Relaxed structures from a DFT study of the 180° domain wall on (11-20) in R3c LiNb0.500Ta0.500O3

They can include metastable forms and reference structures, such as a clean host or a free molecule. Learned potentials proposed many of the starting structures, and made any amorphous part.

The alloy with the wall at one place (44 Li, 22 Nb, 132 O and 22 Ta atoms), relaxed in r2SCAN+rVV10:
220
Lattice="9.1997 2.9537 -0.0008 -9.1997 5.9074 0.002 4.5955 1.4803 28.1279" pbc="T T T"
O -1.562 2.259 0.297
O 3.033 4.901 0.342
O -6.157 5.225 0.302
O -1.554 7.838 0.346
O 3.138 2.056 0.638
O -1.466 4.995 0.64
Nb 4.1 3.578 1.247
Nb 1.814 0.589 1.283
Ta -2.769 3.55 1.297
Li 0.221 3.581 1.314
Li 7.057 3.584 1.313
Li -4.41 6.53 1.313
Ta -0.468 6.501 1.274
Li 2.476 6.547 1.293
O 5.447 4.99 1.941
O 0.846 7.947 1.943
O 5.431 2.277 2.205
O 0.835 5.241 2.214
O 0.86 1.935 2.268
O -3.745 4.89 2.268
O -1.439 3.392 2.825
O -6.032 6.351 2.833
O 3.159 3.763 2.93
O -1.431 6.716 2.938
O 7.759 3.51 3.178
O 3.148 6.464 3.179
Ta -0.49 2.049 3.837
Li 2.513 2.079 3.821
Nb 6.37 2.059 3.822
Nb -5.106 5.006 3.831
Li -2.111 5.046 3.829
Li 4.805 5.002 3.838
Li 0.153 7.957 3.845
Ta 1.807 5.009 3.852
O 0.858 3.498 4.495
O -3.73 6.455 4.504
O 0.859 0.791 4.747
O -3.737 3.741 4.746
O 5.482 3.397 4.834
O 0.882 6.351 4.843
O 3.17 4.877 5.402
O -1.42 7.844 5.414
O -1.437 2.276 5.478
O -6.036 5.229 5.478
O 3.162 2.023 5.736
O -1.435 4.982 5.737
Ta 1.803 0.583 6.397
Ta -2.799 3.537 6.396
Li 0.183 3.545 6.393
Nb 4.085 3.54 6.407
Li 7.056 3.548 6.383
Li -4.389 6.499 6.4
Nb -0.527 6.513 6.38
Li 2.461 6.498 6.392
O 5.469 4.978 7.052
O 0.882 7.928 7.056
O 5.474 2.261 7.301
O 0.879 5.204 7.301
O 0.869 1.921 7.394
O -3.724 4.878 7.388
O -1.428 3.395 7.952
O 3.177 3.732 8.041
O -6.03 6.352 7.954
O -1.426 6.693 8.042
O 7.77 3.497 8.293
O 3.18 6.455 8.29
Ta -0.493 2.059 8.944
Nb -5.105 5.012 8.943
Li -2.132 5.018 8.944
Nb 1.762 5.031 8.946
Li 2.494 2.071 8.951
Ta 6.401 2.069 8.953
Li 4.779 5.025 8.955
Li 0.186 7.973 8.954
O 0.863 3.501 9.611
O -3.73 6.458 9.609
O 5.475 3.403 9.942
O 10.066 3.754 9.867
O 0.883 6.364 9.93
O 5.47 6.702 9.87
O 3.181 4.877 10.507
O -1.422 7.827 10.504
O 7.76 5.219 10.598
O 3.157 8.174 10.598
O 3.163 2.023 10.85
O -1.433 4.974 10.844
Nb 4.082 3.547 11.494
Li 7.062 3.52 11.515
Li 0.213 3.574 11.513
Li -4.368 6.517 11.506
Nb -0.529 6.489 11.527
Li 2.449 6.475 11.495
Ta 6.419 6.47 11.506
Ta 1.817 9.427 11.51
O 5.456 4.985 12.172
O 0.855 7.942 12.165
O 5.47 2.279 12.419
O 0.87 5.239 12.406
O 0.865 1.923 12.509
O -3.732 4.876 12.509
O -1.446 3.413 13.074
O 3.135 3.765 13.135
O -6.045 6.368 13.075
O -1.464 6.708 13.135
O 7.747 3.513 13.403
O 3.139 6.47 13.4
Li 2.529 2.101 14.036
Ta 8.751 5.016 14.033
Li -2.103 5.058 14.031
Li 4.78 5.058 14.043
Li 0.147 8.009 14.042
Nb 4.14 7.965 14.031
Nb 6.381 2.116 14.096
Ta 1.817 5.042 14.079
O 0.835 3.523 14.705
O -3.76 6.488 14.708
O 5.327 3.417 15.02
O 9.942 3.747 15.041
O 0.741 6.357 15.007
O 5.338 6.704 15.041
O 3.065 4.862 15.642
O -1.528 7.809 15.643
O 7.672 5.186 15.674
O 3.07 8.146 15.676
O 2.966 2.123 15.986
O -1.633 5.073 15.979
Li -3.312 6.497 16.649
Ta -0.335 6.539 16.631
Li 3.657 6.503 16.642
Nb 6.617 6.491 16.597
Nb 2.005 9.452 16.603
Li 1.26 3.538 16.662
Li 8.256 3.544 16.652
Ta 4.244 3.592 16.666
O 5.255 5.093 17.287
O 0.66 8.038 17.284
O 5.264 7.804 17.55
O 5.245 2.234 17.612
O 9.856 4.839 17.559
O 0.644 5.186 17.613
O 2.933 3.73 18.175
O -1.66 6.679 18.167
O 7.53 6.326 18.271
O 2.93 9.274 18.279
O 7.54 3.619 18.519
O 2.949 6.574 18.521
Li 3.578 2.081 19.178
Ta 6.59 2.12 19.163
Li -1.013 5.04 19.173
Ta 1.972 5.096 19.182
Li 5.952 5.082 19.176
Nb 8.924 5.059 19.19
Li 1.333 8.032 19.173
Nb 4.331 8.015 19.164
O 0.64 3.624 19.842
O -3.964 6.581 19.839
O 5.239 3.384 20.082
O 0.64 6.339 20.085
O 9.824 3.722 20.184
O 5.227 6.684 20.188
O 2.932 4.849 20.813
O 7.521 5.201 20.752
O -1.664 7.806 20.809
O 2.927 8.145 20.76
O 2.929 2.134 21.075
O -1.664 5.101 21.074
Li 1.334 3.585 21.746
Nb 4.314 3.59 21.73
Li 8.222 3.584 21.734
Li -3.283 6.532 21.741
Ta -0.318 6.546 21.749
Li 3.62 6.522 21.717
Ta 6.607 6.54 21.743
Nb 2.028 9.472 21.732
O 5.229 5.1 22.395
O 0.626 8.058 22.399
O 5.223 2.248 22.721
O 9.832 4.867 22.652
O 0.625 5.204 22.722
O 5.233 7.808 22.652
O 2.915 3.73 23.286
O -1.678 6.688 23.279
O 7.525 6.342 23.396
O 2.939 9.297 23.397
O 7.527 3.631 23.634
O 2.941 6.585 23.626
Li 3.608 2.132 24.287
Ta 6.589 2.127 24.298
Li 5.925 5.043 24.305
Li -0.972 5.069 24.285
Nb 2.007 5.078 24.276
Nb 8.923 5.069 24.283
Li 1.269 8.002 24.305
Ta 4.29 8.03 24.294
O -3.947 6.571 24.947
O 0.637 3.617 24.955
O 5.237 3.359 25.195
O 0.639 6.321 25.197
O 9.832 3.731 25.299
O 5.228 6.684 25.296
O 2.967 4.84 25.91
O 7.533 5.192 25.877
O -1.63 7.793 25.916
O 2.945 8.148 25.861
O 12.153 5.086 26.187
O 7.554 8.044 26.192
Li 1.301 3.544 26.828
Li 8.217 3.548 26.811
Li -3.284 6.49 26.832
Li 3.604 6.505 26.823
Nb 6.572 6.529 26.821
Ta 4.262 3.571 26.87
Ta -0.321 6.518 26.863
Nb 1.985 9.484 26.861
O 5.25 5.08 27.492
O 0.657 8.037 27.491
O 5.351 2.243 27.789
O 9.951 4.862 27.825
O 0.756 5.2 27.793
O 5.345 7.819 27.83

The alloy with the wall at one place (44 Li, 22 Nb, 132 O and 22 Ta atoms), relaxed in r2SCAN+rVV10:
220
Lattice="9.1997 2.9537 0.0002 -9.1997 5.9074 -0.0001 4.5947 1.482 28.1289" pbc="T T T"
O -1.551 2.257 0.299
O 3.038 4.875 0.339
O -6.158 5.211 0.297
O -1.553 7.837 0.349
O 3.137 2.037 0.639
O -1.464 4.993 0.635
Nb 1.798 0.602 1.274
Ta 4.132 3.548 1.26
Nb -2.811 3.561 1.269
Li 0.169 3.567 1.309
Li 7.084 3.594 1.306
Li -4.432 6.527 1.319
Ta -0.464 6.493 1.278
Li 2.494 6.54 1.297
O 5.439 4.989 1.936
O 0.839 7.941 1.938
O 5.422 2.286 2.215
O 0.82 5.234 2.218
O 0.852 1.928 2.259
O -3.747 4.881 2.252
O -1.442 3.389 2.83
O -6.043 6.34 2.828
O 3.145 3.763 2.932
O -1.453 6.713 2.93
O 7.748 3.506 3.183
O 3.139 6.459 3.178
Nb -0.53 2.063 3.837
Li 2.478 2.067 3.825
Li -2.136 5.028 3.824
Ta 1.81 4.99 3.845
Li 4.799 5.005 3.846
Ta -2.804 7.953 3.849
Li 0.188 7.964 3.842
Nb -5.135 5.011 3.85
O 0.857 3.493 4.501
O -3.749 6.447 4.497
O 0.868 0.781 4.74
O -3.737 3.736 4.732
O 5.474 3.396 4.843
O 0.862 6.343 4.851
O 3.158 4.881 5.407
O -1.441 7.83 5.402
O -1.446 2.265 5.48
O -6.046 5.206 5.477
O 3.166 2.024 5.726
O -1.446 4.974 5.736
Nb 1.758 0.599 6.405
Ta -2.819 3.546 6.389
Li 0.17 3.546 6.396
Nb 4.077 3.532 6.394
Li 7.033 3.541 6.381
Li -4.446 6.507 6.398
Ta -0.5 6.489 6.378
Li 2.479 6.495 6.404
O 5.458 4.985 7.052
O 0.846 7.935 7.056
O 5.458 2.269 7.312
O 0.85 5.226 7.317
O 0.862 1.937 7.372
O -3.746 4.883 7.378
O -1.438 3.4 7.941
O -6.037 6.35 7.937
O 3.153 3.734 8.04
O -1.447 6.699 8.042
O 7.746 3.501 8.282
O 3.151 6.452 8.287
Li 2.462 2.044 8.945
Ta -5.109 5.009 8.937
Li 4.779 5.034 8.947
Ta -2.796 7.945 8.947
Nb -0.545 2.057 8.954
Li -2.128 5.003 8.955
Nb 1.783 5.006 8.964
Li 0.193 7.989 8.958
O 0.842 3.512 9.607
O -3.762 6.457 9.605
O 10.049 3.759 9.848
O 5.452 6.716 9.854
O 5.452 3.391 9.957
O 0.846 6.353 9.96
O 3.147 4.894 10.517
O -1.458 7.844 10.514
O 7.722 5.231 10.57
O 3.124 8.194 10.571
O 3.126 2.039 10.839
O -1.464 4.989 10.839
Ta 4.125 3.538 11.479
Li 0.138 3.581 11.487
Li 7.094 3.576 11.47
Nb 10.997 3.56 11.512
Li -4.461 6.538 11.475
Ta -0.486 6.496 11.498
Li 2.519 6.537 11.464
Nb 6.388 6.53 11.54
O 5.424 5.004 12.144
O 0.817 7.954 12.145
O 0.722 1.932 12.441
O -3.883 4.895 12.447
O 5.314 2.265 12.485
O 0.726 5.22 12.484
O -1.554 3.38 13.077
O 3.051 3.722 13.114
O -6.158 6.329 13.092
O -1.553 6.664 13.12
O 7.542 3.595 13.417
O 2.952 6.554 13.424
Ta 1.971 5.029 14.038
Li 3.638 2.068 14.07
Li -1.003 5.012 14.098
Li 5.895 5.013 14.101
Nb 8.876 5.044 14.08
Nb -2.624 7.992 14.052
Li 1.274 7.973 14.094
Ta 4.25 8.01 14.078
O 0.652 3.605 14.721
O -3.961 6.557 14.73
O 5.249 3.361 15
O 9.827 3.705 15.042
O 0.658 6.307 14.999
O 5.237 6.663 15.051
O 7.528 5.202 15.611
O 2.926 8.144 15.619
O 2.927 4.832 15.717
O -1.673 7.794 15.709
O 2.939 2.131 15.956
O -1.666 5.088 15.965
Li 1.31 3.597 16.619
Ta 4.284 3.595 16.626
Li 8.193 3.561 16.61
Nb -0.299 6.541 16.63
Li 3.583 6.509 16.626
Ta 6.579 6.541 16.613
Li -3.274 6.551 16.621
Nb 2.015 9.494 16.627
O 5.227 5.103 17.282
O 0.621 8.053 17.279
O 9.825 4.865 17.514
O 5.222 7.811 17.526
O 5.211 2.247 17.629
O 0.615 5.196 17.628
O 2.915 3.717 18.182
O -1.688 6.67 18.185
O 7.517 6.323 18.264
O 2.913 9.292 18.259
O 7.528 3.619 18.515
O 2.912 6.577 18.517
Li 3.612 2.1 19.175
Li -1.019 5.049 19.166
Li 5.929 5.046 19.176
Ta 1.987 5.059 19.175
Nb 8.912 5.053 19.157
Ta -2.614 8.015 19.168
Li 1.325 8.003 19.178
Nb 4.321 7.988 19.194
O 0.624 3.616 19.833
O -3.978 6.566 19.834
O 5.228 3.374 20.09
O 0.623 6.324 20.093
O 9.826 3.727 20.168
O 5.219 6.664 20.162
O 7.524 5.187 20.747
O 2.917 8.152 20.738
O 2.928 4.854 20.82
O -1.677 7.804 20.817
O 2.927 2.144 21.076
O -1.685 5.084 21.069
Li 1.306 3.57 21.74
Ta 4.284 3.585 21.738
Li 8.195 3.568 21.729
Li -3.27 6.528 21.737
Nb -0.304 6.54 21.741
Li 3.622 6.53 21.736
Nb 6.637 6.511 21.745
Ta 1.997 9.485 21.733
O 5.222 5.1 22.392
O 0.629 8.05 22.389
O 9.823 4.845 22.646
O 5.217 7.809 22.641
O 5.22 2.24 22.724
O 0.619 5.192 22.723
O 2.914 3.722 23.279
O -1.69 6.675 23.282
O 7.531 6.346 23.39
O 2.921 9.285 23.386
O 7.527 3.626 23.622
O 2.925 6.576 23.631
Li 3.6 2.108 24.28
Ta 6.578 2.122 24.275
Li 5.904 5.035 24.295
Nb 8.914 5.041 24.309
Li -1.006 5.077 24.294
Ta 1.982 5.07 24.281
Li 1.324 7.991 24.308
Nb 4.315 8.013 24.274
O 0.648 3.602 24.942
O -3.961 6.561 24.946
O 5.234 3.353 25.193
O 0.635 6.304 25.194
O 9.834 3.716 25.296
O 5.232 6.678 25.297
O 2.963 4.83 25.911
O 7.54 5.185 25.858
O -1.643 7.79 25.907
O 2.93 8.137 25.871
O 12.148 5.078 26.185
O 7.542 8.032 26.183
Li 1.298 3.52 26.824
Li 8.196 3.542 26.814
Li -3.275 6.483 26.821
Li 3.587 6.497 26.811
Ta 6.57 6.521 26.846
Ta 4.254 3.569 26.862
Nb -0.342 6.531 26.86
Nb 2.004 9.467 26.86
O 5.258 5.075 27.485
O 0.652 8.025 27.489
O 5.349 2.232 27.778
O 9.946 4.853 27.826
O 0.749 5.178 27.775
O 5.351 7.808 27.826

The alloy with the wall at one place (44 Li, 22 Nb, 132 O and 22 Ta atoms), relaxed in r2SCAN+rVV10:
220
Lattice="9.1997 2.9537 0 -9.1997 5.9074 0 4.5942 1.4819 28.1286" pbc="T T T"
O -1.553 2.26 0.299
O 3.039 4.876 0.335
O -6.161 5.213 0.299
O -1.552 7.838 0.345
O 3.135 2.037 0.638
O -1.466 4.994 0.634
Nb 1.798 0.6 1.269
Ta 4.133 3.547 1.259
Nb -2.813 3.562 1.264
Li 0.173 3.57 1.306
Li 7.082 3.593 1.304
Li -4.428 6.53 1.318
Ta -0.464 6.492 1.277
Li 2.493 6.539 1.294
O 5.436 4.993 1.934
O 0.835 7.945 1.937
O 5.424 2.289 2.21
O 0.822 5.237 2.212
O 0.851 1.929 2.263
O -3.75 4.882 2.256
O -1.445 3.392 2.833
O -6.046 6.343 2.831
O 3.14 3.763 2.925
O -1.459 6.713 2.923
O 7.749 3.512 3.179
O 3.139 6.466 3.174
Nb -0.527 2.067 3.829
Li 2.474 2.07 3.822
Nb -5.135 5.014 3.848
Li -2.143 5.032 3.82
Ta 1.812 4.993 3.846
Li 4.79 5.009 3.847
Li 0.179 7.968 3.845
Ta -2.801 7.956 3.851
O 0.852 3.499 4.501
O -3.753 6.452 4.496
O 0.864 0.789 4.748
O -3.742 3.742 4.738
O 5.474 3.405 4.83
O 0.862 6.353 4.839
O 3.162 4.884 5.388
O -1.436 7.832 5.385
O -1.448 2.267 5.487
O -6.049 5.209 5.486
O 3.155 2.024 5.72
O -1.457 4.974 5.729
Nb 1.767 0.585 6.404
Ta -2.806 3.528 6.383
Nb 4.078 3.523 6.387
Li 7.036 3.526 6.376
Li 0.196 3.555 6.401
Li -4.429 6.52 6.391
Ta -0.496 6.476 6.372
Li 2.473 6.477 6.397
O 5.446 4.992 7.049
O 0.833 7.946 7.052
O 5.448 2.28 7.295
O 0.841 5.24 7.302
O 0.85 1.929 7.393
O -3.752 4.877 7.389
O -1.456 3.414 7.958
O 3.124 3.76 8.007
O -6.056 6.367 7.955
O -1.474 6.723 8.012
O 7.726 3.52 8.282
O 3.128 6.472 8.282
Nb -0.507 2.068 8.945
Li 2.483 2.102 8.905
Ta -5.069 5.018 8.918
Li 4.756 5.049 8.917
Li -2.091 5.058 8.914
Li 0.166 8.012 8.932
Ta 6.414 2.073 8.954
Nb 1.798 5.046 8.981
O 0.828 3.528 9.587
O -3.773 6.472 9.589
O 5.331 3.397 9.887
O 9.928 3.747 9.922
O 0.724 6.364 9.896
O 5.328 6.699 9.92
O 3.055 4.855 10.523
O -1.544 7.811 10.527
O 7.648 5.185 10.566
O 3.056 8.143 10.559
O 2.946 2.123 10.865
O -1.639 5.072 10.862
Li 1.283 3.535 11.541
Li 8.235 3.541 11.535
Nb -2.625 3.564 11.501
Ta 4.27 3.569 11.512
Nb -7.211 6.497 11.475
Li -3.342 6.499 11.546
Ta -0.352 6.535 11.525
Li 3.636 6.489 11.524
O 5.245 5.082 12.165
O 0.643 8.04 12.168
O 0.646 1.885 12.439
O -3.949 4.841 12.433
O 5.225 2.224 12.49
O 0.641 5.187 12.496
O 2.931 3.728 13.048
O -1.672 6.675 13.054
O -1.677 3.367 13.154
O -6.274 6.311 13.157
O 7.528 3.611 13.4
O 2.942 6.569 13.406
Li 3.615 2.086 14.043
Ta 1.98 5.068 14.047
Nb 6.593 2.123 14.067
Li -1.029 5.036 14.072
Li 5.922 5.066 14.061
Nb 8.917 5.058 14.07
Li 1.303 8.03 14.056
Ta 4.29 8.017 14.064
O 0.633 3.625 14.723
O -3.98 6.573 14.724
O 5.221 3.382 14.967
O 0.631 6.333 14.969
O 9.809 3.718 15.062
O 5.219 6.678 15.069
O 7.518 5.192 15.63
O 2.92 8.137 15.632
O 2.921 4.843 15.7
O -1.68 7.809 15.697
O 2.928 2.138 15.954
O -1.677 5.096 15.962
Li 1.313 3.578 16.615
Ta 4.285 3.587 16.618
Li 8.215 3.575 16.609
Li -3.277 6.534 16.615
Nb -0.294 6.528 16.629
Li 3.607 6.52 16.625
Ta 6.592 6.525 16.611
Nb 2.027 9.477 16.621
O 5.218 5.104 17.275
O 0.614 8.05 17.275
O 9.824 4.866 17.522
O 5.219 7.812 17.532
O 5.218 2.249 17.611
O 0.623 5.194 17.61
O 2.917 3.725 18.171
O -1.686 6.677 18.174
O 7.513 6.331 18.272
O 2.909 9.297 18.265
O 7.525 3.624 18.515
O 2.909 6.581 18.517
Li 3.604 2.102 19.176
Li 5.924 5.05 19.173
Li -1.028 5.052 19.171
Ta 1.99 5.06 19.177
Nb 8.914 5.055 19.154
Ta -2.613 8.017 19.167
Li 1.324 8.007 19.177
Nb 4.322 7.991 19.189
O 0.626 3.622 19.829
O -3.977 6.573 19.829
O 5.224 3.374 20.084
O 0.619 6.323 20.085
O 9.823 3.728 20.171
O 5.216 6.666 20.165
O 2.916 8.153 20.741
O 2.932 4.856 20.816
O 7.522 5.188 20.75
O -1.674 7.807 20.811
O 2.925 2.147 21.075
O -1.687 5.088 21.069
Li 1.304 3.567 21.737
Ta 4.286 3.584 21.736
Li 8.199 3.571 21.726
Li -3.271 6.526 21.733
Nb -0.303 6.539 21.739
Li 3.626 6.535 21.734
Nb 6.636 6.511 21.743
Ta 1.997 9.485 21.731
O 5.221 5.1 22.391
O 0.627 8.05 22.387
O 9.821 4.848 22.646
O 5.215 7.811 22.641
O 5.222 2.239 22.721
O 0.62 5.193 22.719
O 2.916 3.724 23.277
O -1.688 6.677 23.279
O 7.528 6.348 23.39
O 2.919 9.288 23.387
O 7.526 3.627 23.621
O 2.924 6.577 23.629
Li 3.598 2.107 24.279
Ta 6.577 2.123 24.272
Li 5.905 5.039 24.294
Nb 8.912 5.043 24.307
Li -1.009 5.076 24.293
Ta 1.982 5.071 24.278
Li 1.325 7.995 24.307
Nb 4.314 8.015 24.273
O 0.647 3.605 24.94
O -3.962 6.564 24.944
O 5.233 3.356 25.191
O 0.635 6.307 25.193
O 9.832 3.718 25.295
O 5.23 6.68 25.296
O 2.961 4.833 25.909
O 7.537 5.186 25.856
O -1.644 7.792 25.906
O 2.927 8.139 25.868
O 12.147 5.081 26.183
O 7.541 8.035 26.181
Li 1.294 3.522 26.821
Li 8.197 3.546 26.812
Li -3.279 6.484 26.819
Li 3.587 6.501 26.809
Ta 6.57 6.524 26.846
Ta 4.252 3.573 26.859
Nb -0.344 6.535 26.855
Nb 2.004 9.47 26.859
O 5.257 5.077 27.484
O 0.65 8.026 27.489
O 5.346 2.235 27.778
O 9.945 4.855 27.822
O 0.746 5.182 27.774
O 5.349 7.81 27.823

The alloy with the wall at one place (44 Li, 22 Nb, 132 O and 22 Ta atoms), relaxed in r2SCAN+rVV10:
220
Lattice="9.1997 2.9537 0 -9.1997 5.9074 0 4.5942 1.4819 28.1286" pbc="T T T"
O -1.537 2.261 0.3
O 3.05 4.878 0.338
O -6.144 5.215 0.298
O -1.54 7.84 0.348
O 3.15 2.039 0.639
O -1.451 4.995 0.635
Nb 1.81 0.606 1.273
Nb -2.8 3.565 1.266
Li 0.183 3.571 1.309
Ta 4.144 3.552 1.259
Li 7.095 3.597 1.305
Li -4.419 6.53 1.317
Ta -0.451 6.496 1.277
Li 2.505 6.543 1.296
O 5.453 4.993 1.935
O 0.852 7.945 1.937
O 5.436 2.288 2.213
O 0.835 5.237 2.216
O 0.864 1.93 2.26
O -3.736 4.884 2.253
O -1.431 3.394 2.833
O -6.031 6.345 2.831
O 3.16 3.765 2.93
O -1.438 6.716 2.929
O 7.762 3.511 3.182
O 3.153 6.464 3.178
Nb -0.52 2.071 3.835
Li 2.492 2.075 3.826
Li -2.124 5.035 3.826
Ta 1.824 4.994 3.845
Li 4.809 5.005 3.847
Ta -2.791 7.957 3.848
Li 0.196 7.964 3.841
Nb -5.123 5.017 3.85
O 0.873 3.493 4.499
O -3.732 6.448 4.496
O 0.877 0.782 4.742
O -3.727 3.738 4.736
O 5.491 3.399 4.839
O 0.879 6.346 4.847
O 3.175 4.881 5.402
O -1.423 7.832 5.398
O -1.427 2.271 5.486
O -6.028 5.211 5.484
O 3.178 2.02 5.73
O -1.433 4.972 5.74
Nb 1.767 0.602 6.4
Ta -2.809 3.549 6.388
Li 0.191 3.545 6.39
Nb 4.091 3.532 6.396
Li 7.05 3.541 6.384
Li -4.422 6.508 6.395
Ta -0.486 6.492 6.378
Li 2.499 6.496 6.403
O 5.477 4.983 7.051
O 0.865 7.934 7.054
O 5.479 2.266 7.308
O 0.868 5.219 7.306
O 0.871 1.934 7.38
O -3.733 4.879 7.39
O -1.43 3.404 7.96
O 3.174 3.736 8.032
O -6.031 6.357 7.955
O -1.428 6.703 8.033
O 7.77 3.508 8.29
O 3.174 6.456 8.29
Ta -5.107 5.028 8.942
Li 4.767 5.017 8.938
Nb -0.531 2.072 8.957
Li 2.478 2.067 8.951
Li -2.109 5.03 8.952
Nb 1.786 5.025 8.962
Ta -2.786 7.959 8.953
Li 0.185 7.98 8.959
O 0.872 3.505 9.609
O -3.732 6.447 9.606
O 5.477 3.4 9.944
O 10.075 3.748 9.858
O 0.871 6.362 9.938
O 5.471 6.698 9.864
O 3.183 4.88 10.499
O -1.42 7.827 10.495
O 7.769 5.21 10.605
O 3.17 8.17 10.6
O 3.168 2.023 10.843
O -1.432 4.971 10.842
Ta 4.11 3.53 11.484
Li 7.088 3.517 11.508
Nb 10.986 3.533 11.504
Li 0.193 3.558 11.521
Li -4.428 6.518 11.504
Ta -0.5 6.479 11.515
Li 2.498 6.489 11.493
Nb 6.386 6.495 11.506
O 5.458 4.992 12.163
O 0.845 7.942 12.161
O 5.459 2.289 12.417
O 0.857 5.243 12.405
O 0.867 1.918 12.507
O -3.74 4.881 12.51
O -1.439 3.413 13.078
O 3.137 3.772 13.124
O -6.041 6.364 13.079
O -1.47 6.715 13.129
O 7.746 3.519 13.399
O 3.144 6.471 13.398
Li 2.483 2.102 14.009
Li -2.062 5.061 14.04
Li 4.782 5.058 14.042
Ta 4.132 7.98 14.047
Nb 6.404 2.09 14.093
Ta 1.836 5.033 14.07
Nb 8.711 5.024 14.061
Li 0.157 8.02 14.05
O 0.847 3.523 14.696
O -3.766 6.477 14.711
O 5.336 3.411 15.011
O 9.94 3.746 15.046
O 0.744 6.355 15.002
O 5.346 6.696 15.035
O 3.063 4.858 15.646
O -1.535 7.81 15.635
O 7.66 5.19 15.688
O 3.069 8.131 15.679
O 2.973 2.12 15.971
O -1.638 5.073 15.985
Li 1.28 3.543 16.639
Li 8.249 3.532 16.643
Ta 4.263 3.578 16.645
Nb -0.311 6.53 16.629
Ta 6.575 6.515 16.61
Nb 2.011 9.458 16.594
Li -3.272 6.499 16.667
Li 3.621 6.491 16.656
O 5.259 5.087 17.284
O 0.656 8.037 17.281
O 9.872 4.847 17.55
O 5.249 2.233 17.609
O 0.649 5.182 17.609
O 5.266 7.79 17.552
O 2.94 3.725 18.168
O -1.664 6.682 18.167
O 7.538 6.314 18.281
O 2.931 9.274 18.267
O 7.556 3.615 18.518
O 2.94 6.569 18.518
Li 3.598 2.08 19.174
Ta 6.596 2.123 19.172
Li -1.027 5.044 19.164
Ta 1.987 5.077 19.177
Li 5.942 5.067 19.182
Nb 8.926 5.066 19.161
Li 1.341 8.03 19.173
Nb 4.323 8.008 19.196
O 0.646 3.621 19.841
O -3.957 6.574 19.835
O 5.245 3.377 20.082
O 0.641 6.328 20.085
O 9.833 3.729 20.187
O 5.224 6.675 20.177
O 2.93 8.148 20.749
O 2.945 4.848 20.811
O 7.533 5.184 20.757
O -1.658 7.802 20.812
O 2.944 2.141 21.076
O -1.667 5.085 21.067
Li 1.323 3.57 21.741
Ta 4.296 3.587 21.737
Li 8.214 3.57 21.725
Li -3.255 6.529 21.736
Nb -0.292 6.54 21.746
Li 3.643 6.53 21.73
Nb 6.646 6.514 21.74
Ta 2.006 9.487 21.733
O 5.232 5.099 22.393
O 0.641 8.047 22.394
O 5.233 7.815 22.647
O 5.236 2.241 22.72
O 9.84 4.85 22.652
O 0.635 5.192 22.718
O 2.929 3.725 23.276
O -1.674 6.677 23.278
O 7.539 6.346 23.391
O 2.931 9.287 23.392
O 7.542 3.626 23.621
O 2.94 6.576 23.629
Li 3.609 2.109 24.28
Ta 6.589 2.127 24.273
Li 5.915 5.043 24.293
Nb 8.923 5.047 24.308
Li -0.998 5.075 24.295
Ta 1.995 5.073 24.281
Li 1.337 7.997 24.311
Nb 4.325 8.019 24.274
O 0.66 3.607 24.942
O -3.948 6.566 24.946
O 5.248 3.357 25.192
O 0.65 6.307 25.193
O 9.844 3.721 25.299
O 5.242 6.683 25.3
O 2.977 4.832 25.91
O 7.551 5.187 25.86
O -1.63 7.792 25.905
O 2.94 8.139 25.872
O 12.161 5.082 26.185
O 7.555 8.035 26.183
Li 1.307 3.523 26.822
Li 8.211 3.546 26.812
Li -3.265 6.485 26.82
Li 3.599 6.501 26.81
Ta 6.582 6.524 26.845
Ta 4.266 3.573 26.862
Nb -0.331 6.535 26.859
Nb 2.016 9.471 26.859
O 5.271 5.077 27.486
O 0.664 8.027 27.489
O 5.362 2.235 27.777
O 9.959 4.857 27.826
O 0.761 5.182 27.774
O 5.364 7.811 27.826
